Relaxed structures from a DFT study of an ordered alloy with As on 1 of 16 Si sites in Si (Fd-3m); neutral Si15As cell of symmetry F-43m, in shear on (111) along [11-2]

They can include metastable forms, forms that only their symmetry keeps from distorting, and reference structures, such as a clean host or a free molecule. Many lattices were held, and may come from another functional.

The crystal with its guest (Si15As), relaxed in RPBE with its shear strain held at 24.5% and its other strains free:
{"group": "Cm", "cell": {"a": 12.819, "b": 7.921, "c": 8.666, "beta": 132.09}, "sites": [["As", "2a", 0.4894, 0.5, 0.9892], ["Si", "2a", 0.3749, 0.5, 0.6144], ["Si", "2a", 0.375, 0.5, 0.1357], ["Si", "2a", 0.3822, 0, 0.1334], ["Si", "2a", 0.3822, 0, 0.6315], ["Si", "2a", 0.4935, 0, 0.9934], ["Si", "2a", 0.4965, 0, 0.4963], ["Si", "2a", 0.498, 0.5, 0.4975], ["Si", "4b", 0.1307, 0.2505, 0.6311], ["Si", "4b", 0.1337, 0.2545, 0.1339], ["Si", "4b", 0.2448, 0.2469, 0.4957], ["Si", "4b", 0.2449, 0.2469, 0.9937]]}

The crystal with its guest (Si15As), relaxed in RPBE with its shear strain held at 28% and its other strains free:
{"group": "Cm", "cell": {"a": 12.747, "b": 7.947, "c": 8.781, "beta": 133.25}, "sites": [["As", "2a", 0.488, 0.5, 0.9879], ["Si", "2a", 0.3753, 0.5, 0.1355], ["Si", "2a", 0.3753, 0.5, 0.6153], ["Si", "2a", 0.3838, 0, 0.1346], ["Si", "2a", 0.3838, 0, 0.6333], ["Si", "2a", 0.4931, 0, 0.993], ["Si", "2a", 0.4957, 0, 0.4955], ["Si", "2a", 0.496, 0.5, 0.4956], ["Si", "4b", 0.1315, 0.25, 0.6318], ["Si", "4b", 0.1351, 0.2541, 0.1353], ["Si", "4b", 0.2439, 0.2467, 0.495], ["Si", "4b", 0.244, 0.2467, 0.9926]]}

The crystal with its guest (Si15As), relaxed in RPBE with its shear strain held at 31.5% and its other strains free:
{"group": "Cm", "cell": {"a": 12.68, "b": 7.968, "c": 8.893, "beta": 134.43}, "sites": [["As", "2a", 0.0135, 0, 0.0136], ["Si", "2a", 0.0055, 0.5, 0.5056], ["Si", "2a", 0.0061, 0, 0.5063], ["Si", "2a", 0.0077, 0.5, 0.0078], ["Si", "2a", 0.1143, 0.5, 0.8641], ["Si", "2a", 0.1144, 0.5, 0.3645], ["Si", "2a", 0.1239, 0, 0.3833], ["Si", "2a", 0.1239, 0, 0.8645], ["Si", "4b", 0.2573, 0.2535, 0.0084], ["Si", "4b", 0.2573, 0.2535, 0.5062], ["Si", "4b", 0.3632, 0.2464, 0.8632], ["Si", "4b", 0.3676, 0.2504, 0.3675]]}

The crystal with its guest (Si15As), relaxed in RPBE with its shear strain held at 38.5% and its other strains free:
{"group": "Cm", "cell": {"a": 12.5, "b": 7.996, "c": 8.609, "beta": 133.13}, "sites": [["As", "2a", 0.0001, 0, 0.017], ["Si", "2a", 0.0002, 0.5, 0.0105], ["Si", "2a", 0.0004, 0, 0.5101], ["Si", "2a", 0.0006, 0.5, 0.5093], ["Si", "2a", 0.2409, 0.5, 0.8617], ["Si", "2a", 0.2492, 0.5, 0.3606], ["Si", "2a", 0.2502, 0, 0.8616], ["Si", "2a", 0.2588, 0, 0.3796], ["Si", "4b", 0.2494, 0.2533, 0.51], ["Si", "4b", 0.251, 0.2468, 0.0115], ["Si", "4b", 0.4995, 0.2499, 0.3642], ["Si", "4b", 0.4998, 0.247, 0.8592]]}

The crystal with its guest (Si15As), relaxed in RPBE with its shear strain held at 42% and its other strains free:
{"group": "Cm", "cell": {"a": 12.4, "b": 8.01, "c": 8.382, "beta": 131.89}, "sites": [["As", "2a", 0.0004, 0, 0.0196], ["Si", "2a", 0.0003, 0, 0.5125], ["Si", "2a", 0.0005, 0.5, 0.0131], ["Si", "2a", 0.0007, 0.5, 0.5099], ["Si", "2a", 0.2409, 0.5, 0.8595], ["Si", "2a", 0.2487, 0.5, 0.3589], ["Si", "2a", 0.2504, 0, 0.8605], ["Si", "2a", 0.2589, 0, 0.3776], ["Si", "4b", 0.2497, 0.2529, 0.5122], ["Si", "4b", 0.2509, 0.2471, 0.0131], ["Si", "4b", 0.4994, 0.2504, 0.3618], ["Si", "4b", 0.4997, 0.2471, 0.8571]]}

The crystal with its guest (Si15As), relaxed in RPBE with its shear strain held at 35% and its other strains free:
{"group": "Cm", "cell": {"a": 12.602, "b": 7.982, "c": 8.834, "beta": 134.36}, "sites": [["As", "2a", 0.0001, 0, 0.0154], ["Si", "2a", 0, 0.5, 0.0092], ["Si", "2a", 0.0002, 0, 0.5076], ["Si", "2a", 0.0002, 0.5, 0.507], ["Si", "2a", 0.2406, 0.5, 0.8628], ["Si", "2a", 0.2499, 0, 0.8631], ["Si", "2a", 0.2499, 0.5, 0.3629], ["Si", "2a", 0.2594, 0, 0.3819], ["Si", "4b", 0.2491, 0.2534, 0.508], ["Si", "4b", 0.251, 0.2468, 0.0098], ["Si", "4b", 0.4998, 0.2499, 0.3658], ["Si", "4b", 0.4999, 0.2467, 0.8615]]}
